Relaxed structures: I-42d CuAlTe2(110) on Pn-3m Cu2O(110)

1 cell of CuAlTe2(110) on 2 of Cu2O(110), with [1-11] along [1-11]; the film is strained by +0.3% and −0.4% in the plane and +0.0% along its normal. The learned potential PET-MAD placed the film on the substrate, for up to three pairs of terminations. DFT then relaxed up to 6 Å on each side of the interface, with the rest of the substrate held and the rest of the film rigid, and the same atoms of each slab alone.

The interface (9 Al, 73 Cu, 32 O and 18 Te atoms), relaxed in r2SCAN+rVV10:
132
Lattice="4.2398 5.996 0 -4.2398 5.996 0 0 0 56" pbc="T T F"
Cu 1.817 3.002 7.431
Cu 1.818 8.998 7.431
O 0.049 3.002 8.084
O -1.995 6.001 8.113
O 2.245 6.001 8.113
O 0.049 8.998 8.084
Cu -0.877 1.411 8.242
Cu -0.875 4.595 8.246
Cu -0.877 7.407 8.242
Cu -0.875 10.591 8.246
Cu -3.097 6.001 9.56
Cu 1.143 6.001 9.56
Cu 0.923 2.997 9.747
Cu 0.923 8.993 9.747
Cu -1 1.518 11.103
O -2.087 3.004 11.127
Cu -0.996 4.486 11.098
O -4.189 6.001 11.06
O 0.05 6.001 11.06
Cu -1 7.514 11.103
O -2.087 9 11.127
Cu -0.996 10.482 11.098
Cu 1.06 2.998 12.582
Cu -3.18 5.996 12.582
Cu 1.06 5.996 12.582
Cu 1.06 8.994 12.582
Cu -1.06 1.499 14.081
O 0 2.998 14.081
Cu -1.06 4.497 14.081
Cu 3.18 4.497 14.081
O -2.12 5.996 14.081
O 2.12 5.996 14.081
Cu -1.06 7.495 14.081
O 0 8.994 14.081
Cu 1.06 2.998 15.58
Cu -3.18 5.996 15.58
Cu 1.06 5.996 15.58
Cu 1.06 8.994 15.58
O 0 0 17.079
Cu -1.06 1.499 17.079
O -2.12 2.998 17.079
O 2.12 2.998 17.079
Cu -1.06 4.497 17.079
Cu 3.18 4.497 17.079
O 0 5.996 17.079
Cu -1.06 7.495 17.079
Cu 1.06 2.998 18.578
Cu -3.18 5.996 18.578
Cu 1.06 5.996 18.578
Cu 1.06 8.994 18.578
Cu -1.06 1.499 20.077
O 0 2.998 20.077
Cu -1.06 4.497 20.077
Cu 3.18 4.497 20.077
O -2.12 5.996 20.077
O 2.12 5.996 20.077
Cu -1.06 7.495 20.077
O 0 8.994 20.077
Cu 1.06 2.998 21.576
Cu -3.18 5.996 21.576
Cu 1.06 5.996 21.576
Cu 1.06 8.994 21.576
O 0 0 23.075
Cu -1.06 1.499 23.075
O -2.12 2.998 23.075
O 2.12 2.998 23.075
Cu -1.06 4.497 23.075
Cu 3.18 4.497 23.075
O 0 5.996 23.075
Cu -1.06 7.495 23.075
Cu 1.06 2.998 24.574
Cu -3.18 5.996 24.574
Cu 1.06 5.996 24.574
Cu 1.06 8.994 24.574
O -0.023 3.005 26.049
Cu 3.178 7.49 26.042
Cu -1.065 4.509 26.086
O -2.124 6 26.065
O 2.131 5.986 26.051
Cu -1.061 7.492 26.051
O 0.002 8.985 26.062
Cu -1.061 10.478 26.085
Cu 0.991 2.93 27.581
Cu -3.148 5.978 27.595
Cu 1.142 6.03 27.596
Cu 1.026 8.997 27.588
Cu -0.984 4.598 28.777
Cu 3.196 7.444 28.834
Cu -1.067 7.461 28.914
Cu -1.103 10.424 28.858
O -2.068 3.011 29.038
O -2.188 8.893 29.046
O 0.14 6.098 29.117
O -0.005 11.959 29.05
Cu 1.007 6.317 30.832
Al 1.858 8.693 30.773
Cu -3.509 6.108 30.885
Cu -2.287 8.248 31.05
Te -0.102 3.776 31.509
Te -0.267 9.782 31.59
Te 1.892 6.844 33.231
Te -2.385 6.817 33.251
Al -0.223 5.328 33.534
Cu -0.265 11.438 33.504
Cu 1.787 8.297 35.423
Al -2.431 8.343 35.464
Te -0.261 9.839 35.481
Te -0.37 3.796 35.62
Cu -0.295 5.344 37.621
Te 1.784 6.854 37.573
Al -0.305 11.336 37.612
Te -2.385 6.837 37.652
Te -0.265 3.84 39.707
Cu -2.414 8.342 39.736
Al 1.814 8.337 39.746
Te -0.336 9.851 39.785
Te -2.456 6.854 41.83
Al -0.305 5.34 41.869
Te 1.855 6.837 41.908
Cu -0.295 11.34 41.878
Te -0.327 3.812 44.032
Al -2.386 8.331 43.989
Cu 1.8 8.318 44.041
Te -0.262 9.865 43.961
Te -2.362 6.807 46.109
Te 1.666 6.77 46.092
Al -0.347 11.398 46.12
Cu -0.452 5.008 46.33
Al 2.027 8.931 47.492
Cu 1.811 2.847 47.587
Te -0.23 9.967 48.284
Te -0.202 3.921 48.626

The strained slab of I-42d CuAlTe2(110) alone (9 Al, 9 Cu and 18 Te atoms), relaxed in r2SCAN+rVV10:
36
Lattice="4.2398 5.996 0 -4.2398 5.996 0 0 0 32" pbc="T T F"
Te -0.417 9.895 7.107
Te -0.368 3.95 7.464
Cu 1.819 2.806 8.126
Al 1.6 8.933 8.264
Cu -0.153 10.995 9.396
Al -0.245 5.38 9.627
Te -2.473 6.786 9.624
Te 1.98 6.762 9.646
Cu 1.846 8.309 11.698
Te -0.274 9.798 11.702
Te -0.34 3.866 11.788
Al -2.455 8.311 11.755
Te 1.786 6.841 13.832
Cu -0.292 5.332 13.88
Te -2.382 6.824 13.91
Al -0.303 11.323 13.871
Te -0.263 3.827 15.966
Cu -2.412 8.33 15.995
Al 1.817 8.325 16.005
Te -0.334 9.839 16.044
Al -0.303 5.327 18.127
Te -2.454 6.841 18.088
Cu -0.293 11.328 18.137
Te 1.857 6.824 18.167
Al -2.384 8.318 20.248
Te -0.26 9.852 20.22
Te -0.325 3.799 20.291
Cu 1.802 8.306 20.299
Te -2.36 6.795 22.368
Te 1.668 6.758 22.35
Al -0.344 11.385 22.378
Cu -0.45 4.995 22.588
Cu 1.813 2.835 23.846
Al 2.029 8.918 23.751
Te -0.228 9.954 24.543
Te -0.199 3.908 24.884
